Relaxed structures: AgIn2AsS2

In AgIn2AsS2, every As atom was replaced by P, Sb or Bi. Each began in the structure of AgIn2AsS2, and the atoms and the lattice relaxed within its symmetry.

AgIn2PS2 (I-4m2), relaxed in PBEsol (VASP):
{"group": "I-4m2", "cell": {"a": 4.085, "c": 17.55}, "sites": [["Ag", "2a", 0, 0, 0], ["In", "4e", 0, 0, 0.3346], ["P", "2c", 0, 0.5, 0.25], ["S", "4f", 0, 0.5, 0.5828]]}

AgIn2SbS2 (I-4m2), relaxed in PBEsol (VASP):
{"group": "I-4m2", "cell": {"a": 4.302, "c": 17.66}, "sites": [["Ag", "2a", 0, 0, 0], ["In", "4e", 0, 0, 0.3479], ["S", "4f", 0, 0.5, 0.5744], ["Sb", "2c", 0, 0.5, 0.25]]}

AgIn2BiS2 (I-4m2), relaxed in PBEsol (VASP):
{"group": "I-4m2", "cell": {"a": 4.344, "c": 17.86}, "sites": [["Ag", "2a", 0, 0, 0], ["Bi", "2c", 0, 0.5, 0.25], ["In", "4e", 0, 0, 0.3521], ["S", "4f", 0, 0.5, 0.5719]]}

AgIn2PS2 (I-4m2), held on the lattice of AgIn2AsS2, relaxed in r2SCAN (VASP):
{"group": "I-4m2", "cell": {"a": 4.172, "c": 17.864}, "sites": [["Ag", "2a", 0, 0, 0], ["In", "4e", 0, 0, 0.3332], ["P", "2c", 0, 0.5, 0.25], ["S", "4f", 0, 0.5, 0.5863]]}

AgIn2PS2 (I-4m2), held on the lattice of AgIn2AsS2, relaxed in PBEsol (VASP):
{"group": "I-4m2", "cell": {"a": 4.155, "c": 17.585}, "sites": [["Ag", "2a", 0, 0, 0], ["In", "4e", 0, 0, 0.3344], ["P", "2c", 0, 0.5, 0.25], ["S", "4f", 0, 0.5, 0.5833]]}
